Relaxed structures: amorphous Si77Sr23 oxynitride with 73% N

A learned potential made each cell by melting and quenching, and DFT then relaxed it at 0 K.

A cell of the glass, with its volume free (N42O15Si34Sr10), relaxed in r2SCAN+rVV10:
101
Lattice="10.9885 0 0 0 10.9885 0 0 0 10.9885" pbc="T T T"
N 7.057 3.394 0.054
N 3.057 9.287 0.103
N 10.31 8.454 0.286
N 7.478 10.092 0.381
N 4.157 2.858 0.623
N 9.956 3.071 0.64
N 9.306 5.737 0.55
N 5.414 7.864 0.829
Si 8.218 2.79 1.17
Si 9.407 7.244 1.155
Si 6.675 8.831 1.322
N 2.521 0.746 1.386
Si 9.878 4.555 1.56
O 7.854 7.686 1.572
Si 2.827 10.02 1.634
Sr 2.683 5.334 1.698
Si 8.215 10.781 1.834
Si 10.795 9.066 1.853
Si 3.628 1.99 2.025
N 8.058 1.42 2.088
O 8.47 3.964 2.391
N 9.784 10.31 2.411
O 5.054 1.332 2.535
N 1.518 9.134 2.463
N 0.184 4.838 2.612
N 10.294 7.542 2.586
Sr 0.405 1.794 2.659
O 4.064 9.971 2.691
N 6.769 9.907 2.769
N 2.65 2.823 3.115
Si 5.359 10.85 3.192
N 4.564 4.746 3.49
Si 10.648 6.149 3.552
Si 2.052 7.942 3.591
N 3.574 7.398 3.72
Si 3.468 3.707 4.28
Sr 7.003 4.59 4.381
Si 4.108 6.009 4.522
N 0.935 6.993 4.482
Sr 8.647 1.512 4.631
N 9.352 5.919 4.626
Sr 9.762 8.646 4.754
N 5.382 0.16 4.889
Sr 6.482 8.225 4.865
O 0.296 1.153 5.039
O 4.098 2.706 5.429
N 2.75 5.016 5.37
O 5.392 6.236 5.501
Si 5.309 1.676 5.783
O 6.705 2.492 5.816
O 3.103 10.011 5.817
Si 1.529 6.162 5.919
O 9.619 3.418 5.959
O 0.699 9.511 5.963
Si 9.534 5.07 6.082
Si 0.002 0.048 6.176
Si 4.645 10.348 6.286
N 9.323 10.819 6.313
N 8.387 8.26 6.718
Si 2.12 9.067 6.698
Sr 0.886 2.92 6.798
N 5.315 8.936 6.794
N 0.155 5.548 6.855
N 2.351 7.336 6.86
N 8.177 5.333 7.111
N 4.789 0.842 7.202
Si 8.806 9.723 7.529
O 0.741 0.556 7.559
Sr 4.742 5.649 7.747
Si 8.199 6.914 7.733
Sr 8.074 2.768 8.055
Si 6.159 8.873 8.216
N 2.268 9.264 8.358
N 7.411 10.103 8.427
O 6.709 7.254 8.512
Si 10.816 5.904 8.593
Si 2.414 7.555 8.667
N 10.131 9.678 8.705
Si 4.589 1.335 8.809
N 9.437 6.926 8.932
Si 10.863 0.245 9.016
N 4.525 3.09 9.149
N 10.11 1.754 9.185
O 10.768 4.361 9.185
N 0.866 7.111 9.256
N 3.889 7.251 9.369
N 3.227 0.692 9.569
Si 10.456 8.211 9.584
N 5.376 9.476 9.612
Si 2.465 10.154 9.719
N 6.016 1.158 9.814
Si 6.689 10.557 9.935
Si 10.8 2.978 10.129
Si 3.202 3.53 10.283
N 0.973 10.912 10.296
N 1.576 2.771 10.444
O 2.949 5.068 10.365
Si 4.444 8.355 10.532
Si 5.631 2.632 10.643
Si 2.051 1.179 10.748
Sr 6.903 5.946 10.912

A cell of the glass, with its volume free (N40O16Si33Sr10), relaxed in r2SCAN+rVV10:
99
Lattice="10.9967 0 0 0 10.9967 0 0 0 10.9967" pbc="T T T"
Si 6.571 0.72 0.024
N 2.202 1.043 0.072
Sr 10.174 8.974 0.055
O 8.213 1.033 0.215
Sr 2.073 5.561 0.152
N 4.486 4.462 0.343
N 7.376 9.003 0.635
N 3.577 7.74 0.71
Si 5.262 3.013 0.796
O 10.702 1.955 1.203
Sr 9.225 4.321 1.188
N 6.302 6.711 1.324
Si 2.093 8.559 1.331
N 9.189 6.871 1.392
Si 9.294 1.031 1.503
Si 5.54 5.193 1.474
N 0.924 7.365 1.555
Si 7.755 7.629 1.622
N 6.16 0.283 1.675
N 6.567 3.854 1.789
O 4.324 2.188 1.906
Si 4.815 7.458 1.875
Si 6.601 9.698 2.028
N 9.806 10.576 2.125
O 8.577 2.16 2.45
Si 10.528 6.942 2.448
N 5.186 8.916 2.56
Sr 1.927 0.843 2.676
N 4.382 5.969 2.731
N 2.451 9.385 2.731
Si 5.213 1.181 2.898
N 10.785 5.38 3.109
N 7.736 8.84 3.076
Si 7.349 3.028 3.161
Si 9.294 9.621 3.401
Si 3.934 9.598 3.555
N 10.254 8.188 3.755
N 4.207 0.243 3.859
N 6.196 2.111 3.878
N 8.268 4.061 4.167
Si 4.397 5.196 4.202
Sr 1.962 7.126 4.185
Si 9.826 4.851 4.365
O 9.163 10.51 4.798
N 3.041 4.645 4.892
N 4.089 8.525 4.874
O 5.769 5.284 5.042
O 9.387 6.149 5.302
Sr 6.525 7.896 5.283
Si 9.937 7.675 5.375
N 10.272 3.791 5.639
Si 8.44 3.409 5.82
Si 9.459 0.537 6.045
N 0.127 1.079 6.03
Sr 5.762 1.131 5.984
O 0.459 7.652 6.068
N 8.327 1.774 6.17
N 2.115 10.03 6.272
Si 0.316 2.75 6.443
Si 3.187 3.787 6.369
Si 3.665 9.172 6.356
N 2.083 2.449 6.515
N 8.828 8.278 6.466
Si 5.844 4.621 6.66
Si 1.674 0.643 6.75
N 4.751 3.332 6.865
N 7.474 4.308 6.95
Si 1.301 8.646 7.097
N 4.972 9.969 7.126
N 2.832 7.798 7.159
O 5.101 6.028 7.341
O 2.723 4.925 7.579
N 9.436 10.834 7.642
Si 3.525 6.358 7.789
Si 9.307 9.105 7.831
O 10.814 2.993 8.003
Sr 8.938 6.051 8.111
N 0.107 9.09 8.267
N 1.607 0.412 8.479
Si 10.932 10.854 8.615
Sr 8.28 1.936 8.817
Si 5.159 9.87 8.788
O 0.283 5.511 9.201
N 8.512 8.49 9.179
Sr 3.524 2.74 9.318
Si 10.828 3.991 9.301
O 3.426 6.722 9.393
N 5.645 8.253 9.438
N 6.516 10.645 9.62
N 3.667 9.756 9.661
O 9.296 3.934 9.828
Si 7.121 8.99 9.951
N 10.538 0.513 10.087
Si 4.084 8.089 10.103
Si 2.291 10.675 10.069
O 0.891 3.203 10.318
N 5.739 2.075 10.494
Si 0.609 1.591 10.832
O 1.571 9.443 10.986

A cell of the glass, with its volume free (N42O15Si34Sr10), relaxed in r2SCAN+rVV10:
101
Lattice="10.9884 0 0 0 10.9884 0 0 0 10.9884" pbc="T T T"
N 10.128 2.983 0.132
Si 6.263 0.658 0.188
N 5.372 2.154 0.343
N 5.418 10.11 0.328
O 2.923 0.985 0.435
N 2.257 9.561 0.429
N 3.37 3.595 0.458
N 0.222 0.626 0.592
N 1.116 5.322 0.67
N 5.661 5.06 0.849
Si 1.72 0.041 1.034
Si 7.322 4.587 0.981
Si 2.874 8.106 1.021
Si 3.856 2.092 1.108
Sr 9.283 9.963 1.07
Si 10.852 2.141 1.336
Si 2.203 4.282 1.432
N 7.437 0.698 1.525
N 4.483 7.716 1.458
N 7.095 8.257 1.541
O 8.126 5.837 1.692
Si 5.619 9.081 1.694
Si 4.839 6.081 1.992
N 1.319 2.878 2.064
O 7.492 3.413 2.067
Sr 10.594 6.381 2.389
Si 8.083 1.973 2.526
N 3.294 5.324 2.512
N 1.998 7.883 2.456
Si 7.371 7.033 2.611
N 1.823 0 2.776
O 3.655 2.02 2.807
N 9.81 2.03 2.75
N 10.664 8.958 2.954
N 5.518 10.093 3.071
Si 2.017 1.696 3.192
Si 1.265 9.341 3.326
Si 6.993 10.886 3.254
N 5.947 6.318 3.387
Si 2.61 6.599 3.428
O 8.664 7.339 3.52
N 8.318 10.1 3.776
Si 9.298 8.838 3.919
N 7.196 1.547 4.004
Si 10.463 2.484 4.315
N 10.304 4.312 4.407
Sr 5.192 3.278 4.464
N 1.279 6.338 4.507
N 1.213 2.152 4.646
N 3.649 7.22 4.653
Si 5.221 6.578 5.005
N 1.753 9.246 4.953
Sr 4.384 9.916 5.177
Si 8.987 4.868 5.396
Si 0.511 5.143 5.396
O 7.857 3.704 5.451
Si 2.129 7.699 5.49
O 9.675 8.417 5.461
N 9.662 1.721 5.558
Si 8.007 1.945 5.574
O 8.072 6.201 5.631
O 5.197 5.228 5.891
O 3.489 2.505 6.057
O 5.688 7.745 6.079
Si 1.871 2.553 6.247
Sr 10.903 10.624 6.225
N 10.205 5.759 6.514
Si 9.124 7.275 6.509
N 1.177 4.16 6.656
N 6.239 10.163 6.933
N 7.158 1.749 7.021
N 2.06 7.345 7.074
O 1.48 1.506 7.425
Si 6.375 8.555 7.372
N 7.955 7.87 7.646
O 10.263 8.076 7.683
Si 7.249 0.233 7.817
Si 0.03 4.869 7.844
Sr 7.042 4.111 7.854
Sr 4.053 6.167 8
Si 0.864 7.817 8.122
N 8.883 10.607 8.129
Sr 4.166 1.696 8.34
N 9.89 3.863 8.519
Si 9.032 8.983 8.547
N 1.059 9.323 8.827
N 0.634 6.159 8.907
N 5.605 8.294 8.894
Sr 10.735 1.265 9.146
N 4.928 4.088 9.076
O 3.693 10.097 9.167
N 6.35 0.294 9.397
Si 5.31 9.817 9.605
Si 2.405 9.224 9.76
Si 9.373 3.915 10.087
O 9.118 8.561 10.086
Si 1.464 6.201 10.347
Sr 7.229 7.102 10.32
N 7.865 4.528 10.367
N 2.632 7.41 10.363
Si 4.907 3.861 10.705

A cell of the glass, with its volume free (N42O15Si34Sr10), relaxed in r2SCAN+rVV10:
101
Lattice="10.9363 0 0 0 10.9363 0 0 0 10.9363" pbc="T T T"
N 10.761 4.056 0.125
Si 4.869 6.283 0.144
N 2.133 8.887 0.05
N 9.498 10.682 0.084
N 0.93 1.287 0.16
Si 7.164 4.618 0.265
N 8.502 5.833 0.279
N 7.594 8.581 0.359
Si 5.469 0.651 0.472
N 10.327 7.685 0.909
Si 3.664 9.115 0.859
Si 0.452 2.74 0.977
N 5.738 5.151 1.017
Si 8.178 10.094 1.001
Si 9.565 4.744 1.147
N 4.711 7.735 1.107
N 6.941 0.296 1.234
Si 10.734 0.38 1.15
Si 0.845 8.71 1.428
N 8.164 3.708 1.477
N 4.513 1.386 1.647
O 1.871 3.077 1.763
N 10.216 1.865 1.956
N 0.35 10.13 2.142
O 3.349 9.89 2.241
N 1.331 7.453 2.48
Si 8.799 2.583 2.604
N 10.429 5.228 2.561
Si 10.617 6.959 2.62
O 8.233 9.943 2.722
Si 4.031 0.334 2.834
Si 6.992 0.186 2.968
Sr 5.667 3.603 3.083
Sr 6.977 7.459 3.13
Si 2.307 2.863 3.356
N 7.663 1.647 3.553
O 3.438 3.954 3.581
N 5.507 10.556 3.664
N 2.913 1.254 3.828
N 9.522 7.492 3.818
O 0.942 3.303 4.134
N 9.19 3.469 4.086
Si 10.629 4.382 4.088
Sr 2.974 6.271 4.115
N 5.665 5.842 4.511
Sr 10.065 9.918 4.546
Si 8.157 2.532 5.048
N 0.013 5.578 5.296
Si 6.881 5.207 5.402
Si 9.635 6.79 5.391
Si 5.755 10.461 5.43
Si 3.292 0.945 5.462
N 6.76 3.446 5.608
N 7.399 10.447 5.721
N 4.953 1.089 5.824
N 8.167 6.067 5.973
N 2.663 10.272 6.033
O 3.038 7.427 6.147
N 8.859 1.61 6.268
O 0.143 0.437 6.412
N 5.133 9.235 6.439
N 9.994 8.028 6.544
Si 3.51 8.862 6.603
N 2.381 1.747 6.651
Si 5.628 2.516 6.652
Si 0.58 4.856 6.804
Si 1.629 0.239 7.023
Si 10.341 1.849 7.025
N 10.719 3.422 6.957
Si 7.8 0.493 7.061
N 2.21 4.715 7.134
Sr 7.483 8.347 7.333
Si 2.783 3.184 7.507
N 4.469 3.343 7.521
N 6.664 1.683 7.732
Sr 4.269 5.92 7.704
Si 10.435 7.506 8.044
O 10.893 5.9 8.066
O 3.249 8.789 8.346
Sr 4.558 0.181 8.392
N 8.349 10.511 8.367
N 1.746 10.848 8.733
N 10.433 1.457 8.754
Sr 9.303 4.064 8.917
O 0.728 8.225 8.869
O 2.137 2.606 9.057
O 9.219 7.557 9.221
Si 1.952 9.215 9.281
Si 1.064 1.373 9.441
Si 6.731 2.371 9.355
Si 9.112 0.54 9.497
N 6.879 4.036 9.641
O 8.187 1.828 9.928
O 5.765 7.216 9.858
N 5.429 1.637 10.096
O 3.582 5.708 10.293
Sr 1.25 6.139 10.511
N 4.926 9.939 10.841
Sr 3.797 3.244 10.916
Si 8.934 7.451 10.862
Si 5.903 8.496 10.926

A cell of the glass, with its volume free (N42O16Si34Sr11), relaxed in r2SCAN+rVV10:
103
Lattice="11.0301 0 0 0 11.0301 0 0 0 11.0301" pbc="T T T"
N 5.419 3.528 0.012
N 10.962 5.207 0.018
Si 4.133 4.674 0.052
N 2.288 1.706 0.417
Si 9.797 3.997 0.513
Sr 6.8 7.309 0.488
Sr 0.404 8.219 0.532
Si 5.971 10.649 0.484
O 10.794 2.69 0.698
O 3.244 7.56 0.667
N 5.137 9.288 0.75
Si 6.893 3.776 0.879
Si 9.154 10.376 1.036
N 2.301 10.003 1.148
N 7.41 10.658 1.337
Si 3.637 8.964 1.423
Si 1.211 2.627 1.474
Si 2.682 0.537 1.619
O 3.947 4.98 1.623
O 7.127 2.385 1.704
Si 0.213 5.402 1.821
O 9.4 0.836 1.926
N 6.816 5.065 1.912
N 9.649 4.664 2.131
N 1.428 4.222 2.222
N 9.653 9.243 2.196
Si 7.794 1.016 2.278
N 0.399 6.86 2.521
N 4.033 0.853 2.612
N 1.453 1.481 2.741
O 8.197 7.066 2.743
Si 8.206 5.394 2.819
Si 3.006 4.747 2.971
O 3.853 8.655 3.038
Si 8.867 8.427 3.458
Si 2.973 1.75 3.635
Sr 5.9 3.333 3.795
Sr 0.392 10.367 3.804
N 7.188 1.141 3.858
N 3.358 3.357 3.939
N 3.386 6.075 3.968
Sr 10.71 3.359 4.186
Si 0.409 7.073 4.191
O 7.992 4.914 4.345
Si 3.247 7.728 4.31
O 1.646 8.174 4.437
Sr 5.277 10.377 4.362
N 7.697 8.966 4.662
N 10.04 8.014 4.766
O 2.658 0.63 4.87
O 0.468 5.641 4.971
Si 8.178 1.373 5.126
N 9.648 0.661 5.21
Sr 6.281 6.725 5.17
N 4.223 8.331 5.604
Si 8.816 8.639 5.923
Sr 2.891 4.848 6.063
N 7.875 2.599 6.28
Si 2.083 0.71 6.402
N 5.36 1.728 6.631
N 10.865 3.041 6.565
Si 10.125 0.143 6.766
N 2.439 2.409 6.842
O 8.182 7.307 6.832
N 0.734 10.944 6.839
Sr 10.361 5.911 7.048
Si 6.288 3.06 7.117
N 5.426 4.585 7.07
N 2.335 7.022 7.077
Si 3.838 7.918 7.225
N 9.224 9.747 7.232
Si 9.358 2.806 7.3
O 3.309 0.158 7.395
Si 3.933 1.71 7.497
Si 1.047 3.002 7.691
N 5.532 7.318 7.773
O 9.487 1.231 7.911
N 9.193 4.119 8.279
Si 7.266 7.342 8.272
Sr 7.288 0.134 8.38
O 1.084 4.549 8.378
Si 5.487 5.689 8.416
Si 1.603 7.7 8.448
N 0.063 8.352 8.748
N 6.755 2.881 8.785
N 3.219 8.544 8.887
N 7.111 5.763 9.043
O 1.219 2.152 9.121
N 3.98 2.201 9.125
Si 9.568 9.105 9.051
Si 7.865 4.197 9.225
N 7.982 8.439 9.312
Sr 1.491 10.657 9.428
N 1.801 6.673 9.833
Si 5.534 2.273 9.879
Si 2.577 2.521 10.021
Si 1.288 5.104 9.958
N 4.549 5.972 9.96
Si 3.383 7.267 10.09
N 5.89 0.715 10.326
N 2.598 4.139 10.482
N 9.806 10.115 10.482
N 8.264 3.865 10.857

A cell of the glass, with its volume free (N42O15Si34Sr10), relaxed in r2SCAN+rVV10:
101
Lattice="11.018 0 0 0 11.018 0 0 0 11.018" pbc="T T T"
N 8.204 10.802 0.026
O 9.199 4.145 0.066
N 10.885 9.909 0.313
Sr 6.493 4.54 0.405
Si 9.654 5.66 0.446
Si 1.29 8.828 0.413
O 10.216 1.629 0.469
N 7.441 2.317 0.517
N 6.519 8.617 0.623
Si 9 2.693 0.864
N 8.323 6.636 0.95
N 4.156 5.714 1.122
Si 7.344 9.933 1.249
Sr 4.076 0.681 1.449
N 2.626 9.335 1.443
O 10.799 5.381 1.583
N 0.485 7.959 1.88
Si 10.412 9.446 1.908
N 6.253 10.87 2.146
Sr 1.409 3.626 2.225
N 8.755 9.214 2.268
O 9.48 3.108 2.377
Si 8.356 7.435 2.511
Si 4.661 5.16 2.65
O 6.251 4.974 2.847
Si 0.12 6.464 2.758
O 3.993 3.578 2.906
Si 1.676 9.009 2.861
N 0.417 10.185 3.044
O 9.639 6.716 3.343
Sr 5.115 8.632 3.515
O 7.535 1.886 3.572
Si 6.545 0.58 3.675
Si 9.047 2.401 3.789
N 1.216 5.729 3.788
N 7.385 7.741 3.848
O 2.399 2.094 4.119
N 4.138 6.076 4.056
Si 8.17 9.266 4.239
N 10.166 1.19 4.326
N 5.029 1.257 4.326
Si 4.027 2.652 4.263
N 2.156 8.245 4.323
Si 2.502 6.539 4.559
Si 10.74 10.583 4.567
N 7.01 10.361 4.702
Sr 7.552 5.436 4.937
N 9.313 3.476 5.106
N 9.621 9.431 5.063
N 3.962 9.885 5.294
Si 1.76 1.383 5.544
N 1.225 10.74 5.496
N 4.316 3.665 5.615
Si 4.446 5.42 5.692
Si 2.43 9.379 5.701
Si 4.552 0.31 5.774
Si 10.119 2.115 5.812
Sr 0.06 4.999 6.205
N 2.874 5.987 6.193
N 0.657 2.317 6.432
N 3.235 1.321 6.457
O 9.129 1.172 6.747
N 5.656 5.865 6.756
O 5.655 0.262 7.032
Si 3.755 2.854 7.039
N 2.269 8.79 7.273
Sr 8.535 9.817 7.335
O 2.569 3.814 7.703
N 8.987 6.019 7.699
Si 2.802 5.48 7.854
N 10.6 8.338 8.05
Si 1.187 7.927 8.162
Sr 1.355 10.944 8.186
Si 9.053 1.656 8.319
N 4.808 2.506 8.298
N 9.461 3.296 8.313
Si 8.443 4.572 8.273
N 1.319 6.151 8.301
Si 5.862 1.165 8.365
Si 5.732 5.71 8.463
O 6.881 4.392 8.657
N 7.485 1.228 8.807
Si 9.612 7.196 8.787
N 10.152 0.615 9.091
N 4.042 5.535 9.089
Sr 0.74 2.971 9.356
O 8.471 8.135 9.565
O 2.641 1.309 9.738
N 6.316 6.637 9.745
Si 4.097 2.052 9.83
Si 1.084 6.22 10.027
N 5.382 0.787 10.07
N 10.394 6.333 10.129
N 1.678 7.918 10.06
Si 7.096 1.053 10.529
Si 9.867 0.148 10.673
Si 7.361 7.551 10.651
Sr 4.311 7.886 10.651
Si 3.506 4.8 10.814
N 1.794 4.898 10.769
N 4.091 3.221 11.011
